Relaxed structures: HgGa4As4S

Biaxial strain was applied to HgGa4As4S in the (10-10) plane. Positive strain is tensile. Indices refer to the conventional cell of the ordered crystal (R3m). The atoms and the rest of the lattice relaxed, so that the only stress is the imposed one.

HgGa4As4S (R3m), relaxed in PBEsol (VASP):
{"group": "R3m", "cell": {"a": 4.02, "c": 49.634}, "sites": [["As", "3a", 0, 0, 0.1509], ["As", "3a", 0, 0, 0.55], ["As", "3a", 0, 0, 0.7519], ["As", "3a", 0, 0, 0.9488], ["Ga", "3a", 0, 0, 0.2004], ["Ga", "3a", 0, 0, 0.4026], ["Ga", "3a", 0, 0, 0.5995], ["Ga", "3a", 0, 0, 0.8013], ["Hg", "3a", 0, 0, 0.0001], ["S", "3a", 0, 0, 0.3565]]}

HgGa4As4S (R3m), -2.4% biaxial strain in the (10-10) plane, relaxed in HSE06 (VASP):
{"group": "Cm", "cell": {"a": 7.098, "b": 3.935, "c": 16.417, "beta": 99.04}, "sites": [["As", "2a", 0.0534, 0, 0.1547], ["As", "2a", 0.2508, 0, 0.7448], ["As", "2a", 0.3511, 0.5, 0.5478], ["As", "2a", 0.4517, 0, 0.3509], ["Ga", "2a", 0.0968, 0.5, 0.7911], ["Ga", "2a", 0.1975, 0, 0.5952], ["Ga", "2a", 0.2981, 0.5, 0.3983], ["Ga", "2a", 0.3996, 0, 0.2012], ["Hg", "2a", 0.4948, 0.5, 0.9993], ["S", "2a", 0.1443, 0.5, 0.9307]]}

HgGa4As4S (R3m), -2.4% biaxial strain in the (10-10) plane, relaxed in PBEsol (VASP):
{"group": "Cm", "cell": {"a": 7.085, "b": 3.923, "c": 16.352, "beta": 99.12}, "sites": [["As", "2a", 0.0533, 0, 0.1544], ["As", "2a", 0.2512, 0, 0.7452], ["As", "2a", 0.3512, 0.5, 0.5479], ["As", "2a", 0.4519, 0, 0.3507], ["Ga", "2a", 0.0969, 0.5, 0.7915], ["Ga", "2a", 0.1975, 0, 0.5954], ["Ga", "2a", 0.2981, 0.5, 0.3981], ["Ga", "2a", 0.3993, 0, 0.2007], ["Hg", "2a", 0.4943, 0.5, 0.9986], ["S", "2a", 0.1444, 0.5, 0.9314]]}

HgGa4As4S (R3m), -2.4% biaxial strain in the (10-10) plane, relaxed in r2SCAN (VASP):
{"group": "Cm", "cell": {"a": 7.087, "b": 3.928, "c": 16.422, "beta": 99.06}, "sites": [["As", "2a", 0.0537, 0, 0.1552], ["As", "2a", 0.2516, 0, 0.7443], ["As", "2a", 0.3509, 0.5, 0.5476], ["As", "2a", 0.4516, 0, 0.3509], ["Ga", "2a", 0.0977, 0.5, 0.7907], ["Ga", "2a", 0.1974, 0, 0.5952], ["Ga", "2a", 0.298, 0.5, 0.3984], ["Ga", "2a", 0.3997, 0, 0.2015], ["Hg", "2a", 0.4938, 0.5, 0.0002], ["S", "2a", 0.1435, 0.5, 0.9299]]}

HgGa4As4S (R3m), -1.2% biaxial strain in the (10-10) plane, relaxed in HSE06 (VASP):
{"group": "Cm", "cell": {"a": 7.038, "b": 3.983, "c": 16.597, "beta": 98.5}, "sites": [["As", "2a", 0.0522, 0, 0.1544], ["As", "2a", 0.2498, 0, 0.7444], ["As", "2a", 0.35, 0.5, 0.5474], ["As", "2a", 0.4503, 0, 0.3506], ["Ga", "2a", 0.0975, 0.5, 0.7915], ["Ga", "2a", 0.1981, 0, 0.5955], ["Ga", "2a", 0.2984, 0.5, 0.3987], ["Ga", "2a", 0.4001, 0, 0.2016], ["Hg", "2a", 0.4976, 0.5, 0.9999], ["S", "2a", 0.1438, 0.5, 0.9302]]}

HgGa4As4S (R3m), -1.2% biaxial strain in the (10-10) plane, relaxed in PBEsol (VASP):
{"group": "Cm", "cell": {"a": 7.022, "b": 3.972, "c": 16.529, "beta": 98.53}, "sites": [["As", "2a", 0.0519, 0, 0.1539], ["As", "2a", 0.2497, 0, 0.7448], ["As", "2a", 0.3501, 0.5, 0.5475], ["As", "2a", 0.4509, 0, 0.3504], ["Ga", "2a", 0.0973, 0.5, 0.7919], ["Ga", "2a", 0.1981, 0, 0.5957], ["Ga", "2a", 0.2989, 0.5, 0.3985], ["Ga", "2a", 0.3995, 0, 0.2011], ["Hg", "2a", 0.4974, 0.5, 0.9992], ["S", "2a", 0.1442, 0.5, 0.9309]]}

HgGa4As4S (R3m), -1.2% biaxial strain in the (10-10) plane, relaxed in r2SCAN (VASP):
{"group": "Cm", "cell": {"a": 7.027, "b": 3.976, "c": 16.601, "beta": 98.5}, "sites": [["As", "2a", 0.052, 0, 0.1549], ["As", "2a", 0.2498, 0, 0.7439], ["As", "2a", 0.3498, 0.5, 0.5472], ["As", "2a", 0.4506, 0, 0.3506], ["Ga", "2a", 0.0976, 0.5, 0.791], ["Ga", "2a", 0.1979, 0, 0.5955], ["Ga", "2a", 0.2988, 0.5, 0.3989], ["Ga", "2a", 0.3997, 0, 0.2019], ["Hg", "2a", 0.4982, 0.5, 0.0007], ["S", "2a", 0.1438, 0.5, 0.9293]]}

HgGa4As4S (R3m), +1.2% biaxial strain in the (10-10) plane, relaxed in HSE06 (VASP):
{"group": "Cm", "cell": {"a": 6.931, "b": 4.08, "c": 16.957, "beta": 97.47}, "sites": [["As", "2a", 0.0509, 0, 0.1537], ["As", "2a", 0.2466, 0, 0.7438], ["As", "2a", 0.3481, 0.5, 0.5469], ["As", "2a", 0.4495, 0, 0.35], ["Ga", "2a", 0.0973, 0.5, 0.7921], ["Ga", "2a", 0.199, 0, 0.5961], ["Ga", "2a", 0.3005, 0.5, 0.3992], ["Ga", "2a", 0.4016, 0, 0.2021], ["Hg", "2a", 0.0021, 0, 0.0007], ["S", "2a", 0.1424, 0.5, 0.9293]]}

HgGa4As4S (R3m), +1.2% biaxial strain in the (10-10) plane, relaxed in PBEsol (VASP):
{"group": "Cm", "cell": {"a": 6.907, "b": 4.068, "c": 16.886, "beta": 97.45}, "sites": [["As", "2a", 0.0508, 0, 0.1532], ["As", "2a", 0.2466, 0, 0.7442], ["As", "2a", 0.3481, 0.5, 0.5469], ["As", "2a", 0.4493, 0, 0.3497], ["Ga", "2a", 0.0975, 0.5, 0.7926], ["Ga", "2a", 0.1992, 0, 0.5964], ["Ga", "2a", 0.3004, 0.5, 0.3991], ["Ga", "2a", 0.4016, 0, 0.2017], ["Hg", "2a", 0.0018, 0, 0.0001], ["S", "2a", 0.1426, 0.5, 0.93]]}

HgGa4As4S (R3m), +1.2% biaxial strain in the (10-10) plane, relaxed in r2SCAN (VASP):
{"group": "Cm", "cell": {"a": 6.919, "b": 4.073, "c": 16.961, "beta": 97.44}, "sites": [["As", "2a", 0.0517, 0, 0.1543], ["As", "2a", 0.2459, 0, 0.7432], ["As", "2a", 0.348, 0.5, 0.5466], ["As", "2a", 0.4495, 0, 0.3501], ["Ga", "2a", 0.0965, 0.5, 0.7916], ["Ga", "2a", 0.1989, 0, 0.596], ["Ga", "2a", 0.3004, 0.5, 0.3994], ["Ga", "2a", 0.4024, 0, 0.2027], ["Hg", "2a", 0.0025, 0, 0.0016], ["S", "2a", 0.1422, 0.5, 0.9283]]}

HgGa4As4S (R3m), +2.4% biaxial strain in the (10-10) plane, relaxed in HSE06 (VASP):
{"group": "Cm", "cell": {"a": 6.884, "b": 4.129, "c": 17.14, "beta": 97.0}, "sites": [["As", "2a", 0.051, 0, 0.1534], ["As", "2a", 0.2454, 0, 0.7436], ["As", "2a", 0.3472, 0.5, 0.5467], ["As", "2a", 0.4489, 0, 0.3498], ["Ga", "2a", 0.0973, 0.5, 0.7924], ["Ga", "2a", 0.1994, 0, 0.5964], ["Ga", "2a", 0.3011, 0.5, 0.3994], ["Ga", "2a", 0.4029, 0, 0.2023], ["Hg", "2a", 0.0035, 0, 0.001], ["S", "2a", 0.1414, 0.5, 0.9289]]}

HgGa4As4S (R3m), +2.4% biaxial strain in the (10-10) plane, relaxed in PBEsol (VASP):
{"group": "Cm", "cell": {"a": 6.854, "b": 4.116, "c": 17.066, "beta": 96.93}, "sites": [["As", "2a", 0.0506, 0, 0.1529], ["As", "2a", 0.2453, 0, 0.744], ["As", "2a", 0.3472, 0.5, 0.5467], ["As", "2a", 0.4488, 0, 0.3495], ["Ga", "2a", 0.0976, 0.5, 0.793], ["Ga", "2a", 0.1997, 0, 0.5967], ["Ga", "2a", 0.3013, 0.5, 0.3994], ["Ga", "2a", 0.4028, 0, 0.2019], ["Hg", "2a", 0.0031, 0, 0.0004], ["S", "2a", 0.1416, 0.5, 0.9296]]}

HgGa4As4S (R3m), +2.4% biaxial strain in the (10-10) plane, relaxed in r2SCAN (VASP):
{"group": "Cm", "cell": {"a": 6.87, "b": 4.121, "c": 17.143, "beta": 96.98}, "sites": [["As", "2a", 0.0512, 0, 0.1541], ["As", "2a", 0.2448, 0, 0.743], ["As", "2a", 0.3472, 0.5, 0.5464], ["As", "2a", 0.4491, 0, 0.3499], ["Ga", "2a", 0.0968, 0.5, 0.7919], ["Ga", "2a", 0.1994, 0, 0.5962], ["Ga", "2a", 0.3013, 0.5, 0.3997], ["Ga", "2a", 0.4032, 0, 0.2029], ["Hg", "2a", 0.0037, 0, 0.0019], ["S", "2a", 0.1412, 0.5, 0.9279]]}

HgGa4As4S (R3m), +2.4% biaxial strain in the (10-10) plane, other dimensions held, relaxed in HSE06 (VASP):
{"group": "Cm", "cell": {"a": 6.983, "b": 4.129, "c": 17.172, "beta": 97.79}, "sites": [["As", "2a", 0.0509, 0.5, 0.6501], ["As", "2a", 0.152, 0, 0.4531], ["As", "2a", 0.253, 0.5, 0.2561], ["As", "2a", 0.4498, 0.5, 0.8465], ["Ga", "2a", 0.0985, 0.5, 0.7979], ["Ga", "2a", 0.1994, 0, 0.6007], ["Ga", "2a", 0.3004, 0.5, 0.4037], ["Ga", "2a", 0.4017, 0, 0.2076], ["Hg", "2a", 0.4982, 0.5, 0.9994], ["S", "2a", 0.3582, 0, 0.0709]]}

HgGa4As4S (R3m), +2.4% biaxial strain in the (10-10) plane, other dimensions held, relaxed in PBEsol (VASP):
{"group": "Cm", "cell": {"a": 6.963, "b": 4.116, "c": 17.1, "beta": 97.8}, "sites": [["As", "2a", 0.0511, 0.5, 0.6504], ["As", "2a", 0.1521, 0, 0.4531], ["As", "2a", 0.2531, 0.5, 0.2557], ["As", "2a", 0.4499, 0.5, 0.8471], ["Ga", "2a", 0.0983, 0.5, 0.7984], ["Ga", "2a", 0.1993, 0, 0.6008], ["Ga", "2a", 0.3002, 0.5, 0.4034], ["Ga", "2a", 0.4016, 0, 0.2071], ["Hg", "2a", 0.4983, 0.5, 0], ["S", "2a", 0.358, 0, 0.0701]]}

HgGa4As4S (R3m), +2.4% biaxial strain in the (10-10) plane, other dimensions held, relaxed in r2SCAN (VASP):
{"group": "Cm", "cell": {"a": 6.971, "b": 4.121, "c": 17.175, "beta": 97.78}, "sites": [["As", "2a", 0.0511, 0.5, 0.6499], ["As", "2a", 0.1516, 0, 0.4534], ["As", "2a", 0.253, 0.5, 0.2567], ["As", "2a", 0.4496, 0.5, 0.8458], ["Ga", "2a", 0.0982, 0.5, 0.7973], ["Ga", "2a", 0.1995, 0, 0.6005], ["Ga", "2a", 0.2999, 0.5, 0.4039], ["Ga", "2a", 0.4017, 0, 0.2082], ["Hg", "2a", 0.4985, 0.5, 0.9984], ["S", "2a", 0.3588, 0, 0.0719]]}
